Relaxed crystal structures

Hf3Ru2Pb2 (I4/mmm), relaxed in r2SCAN:
{"group": "I4/mmm", "cell": {"a": 3.226, "c": 28.68}, "sites": [["Hf", "2a", 0, 0, 0], ["Hf", "4e", 0, 0, 0.1127], ["Ru", "4e", 0, 0, 0.4429], ["Pb", "4e", 0, 0, 0.3044]]}

Hf3Ru2Tl2 (I4/mmm), relaxed in r2SCAN:
{"group": "I4/mmm", "cell": {"a": 3.199, "c": 27.574}, "sites": [["Hf", "2a", 0, 0, 0], ["Hf", "4e", 0, 0, 0.1182], ["Ru", "4e", 0, 0, 0.4402], ["Tl", "4e", 0, 0, 0.2979]]}

Hf3Ru2Ga2 (I4/mmm), relaxed in r2SCAN:
{"group": "I4/mmm", "cell": {"a": 3.186, "c": 23.896}, "sites": [["Hf", "2a", 0, 0, 0], ["Hf", "4e", 0, 0, 0.1373], ["Ru", "4e", 0, 0, 0.4316], ["Ga", "4e", 0, 0, 0.2851]]}

CuHf2BTe2 (P3m1), relaxed in r2SCAN:
{"group": "P3m1", "cell": {"a": 3.708, "c": 10.301}, "sites": [["B", "1a", 0, 0, 0], ["Hf", "1b", "1/3", "2/3", 0.1183], ["Hf", "1c", "2/3", "1/3", 0.877], ["Te", "1c", "2/3", "1/3", 0.313], ["Te", "1b", "1/3", "2/3", 0.6891], ["Cu", "1b", "1/3", "2/3", 0.4483]]}

Hf3Si2As4 (Pmmn), relaxed in r2SCAN:
{"group": "Pmmn", "origin": 2, "cell": {"a": 3.619, "b": 10.88, "c": 8.19}, "sites": [["Hf", "2a", 0.25, 0.25, 0.263], ["Hf", "4e", 0.25, 0.5828, 0.264], ["As", "2a", 0.25, 0.25, 0.6133], ["As", "4e", 0.25, 0.5838, 0.6146], ["As", "2b", 0.25, 0.75, 0.0002], ["Si", "4e", 0.25, 0.0762, -0.0004]]}

Hf2BBi2 (P-3m1), relaxed in revTPSS:
{"group": "P-3m1", "cell": {"a": 3.41, "c": 11.28}, "sites": [["B", "1a", 0, 0, 0], ["Hf", "2d", "1/3", "2/3", 0.1117], ["Bi", "2d", "1/3", "2/3", 0.6644]]}

HfPbB (P-3m1), relaxed in revTPSS:
{"group": "P-3m1", "cell": {"a": 3.228, "c": 11.707}, "sites": [["Hf", "2c", 0, 0, 0.1399], ["B", "2d", "1/3", "2/3", -0.0006], ["Pb", "2d", "1/3", "2/3", 0.3642]]}

Hf3Os2Hg2 (I4/mmm), relaxed in r2SCAN:
{"group": "I4/mmm", "cell": {"a": 3.188, "c": 26.197}, "sites": [["Hf", "2a", 0, 0, 0], ["Hf", "4e", 0, 0, 0.126], ["Os", "4e", 0, 0, 0.4362], ["Hg", "4e", 0, 0, 0.2919]]}

Hf3ReOsHg2 (Cmcm), relaxed in r2SCAN:
{"group": "Cmcm", "cell": {"a": 4.574, "b": 25.762, "c": 4.572}, "sites": [["Hf", "4c", 0, 0.75, 0.25], ["Hf", "4c", 0, 0.8758, 0.25], ["Hf", "4c", 0, 0.6241, 0.25], ["Os", "4c", 0, 0.3148, 0.25], ["Re", "4c", 0, 0.1845, 0.25], ["Hg", "4c", 0, 0.4585, 0.25], ["Hg", "4c", 0, 0.042, 0.25]]}

Hf5Re3Hg3 (I4mm), relaxed in r2SCAN:
{"group": "I4mm", "cell": {"a": 3.309, "c": 38.665}, "sites": [["Hf", "2a", 0, 0, 0.0528], ["Hf", "2a", 0, 0, 0.1343], ["Hf", "2a", 0, 0, 0.216], ["Hf", "2a", 0, 0, 0.3173], ["Hf", "2a", 0, 0, 0.3977], ["Re", "2a", 0, 0, 0.5905], ["Re", "2a", 0, 0, 0.6772], ["Re", "2a", 0, 0, 0.8579], ["Hg", "2a", 0, 0, 0.5012], ["Hg", "2a", 0, 0, 0.766], ["Hg", "2a", 0, 0, 0.9502]]}

Hf5Re3Hg3 (P4/mmm), relaxed in r2SCAN:
{"group": "P4/mmm", "cell": {"a": 3.306, "c": 38.926}, "sites": [["Hg", "1c", 0.5, 0.5, 0], ["Hf", "2g", 0, 0, 0.0505], ["Re", "2h", 0.5, 0.5, 0.0886], ["Hf", "2g", 0, 0, 0.1317], ["Re", "2h", 0.5, 0.5, 0.1747], ["Hf", "2g", 0, 0, 0.213], ["Hg", "2h", 0.5, 0.5, 0.2629], ["Hf", "2g", 0, 0, 0.3138], ["Re", "2h", 0.5, 0.5, 0.354], ["Hf", "2g", 0, 0, 0.394], ["Hg", "2h", 0.5, 0.5, 0.4468], ["Hg", "1b", 0, 0, 0.5]]}

Hf5Re3Hg3 (P4/nmm), relaxed in r2SCAN:
{"group": "P4/nmm", "origin": 2, "cell": {"a": 3.308, "c": 38.68}, "sites": [["Hf", "2c", 0.25, 0.25, 0.0771], ["Hf", "2c", 0.25, 0.25, 0.1586], ["Hf", "2c", 0.25, 0.25, 0.2403], ["Hf", "2c", 0.25, 0.25, 0.3416], ["Hf", "2c", 0.25, 0.25, 0.422], ["Re", "2c", 0.25, 0.25, 0.8851], ["Re", "2c", 0.25, 0.25, 0.7985], ["Re", "2c", 0.25, 0.25, 0.6178], ["Hg", "2c", 0.25, 0.25, 0.9747], ["Hg", "2c", 0.25, 0.25, 0.7097], ["Hg", "2c", 0.25, 0.25, 0.5256]]}
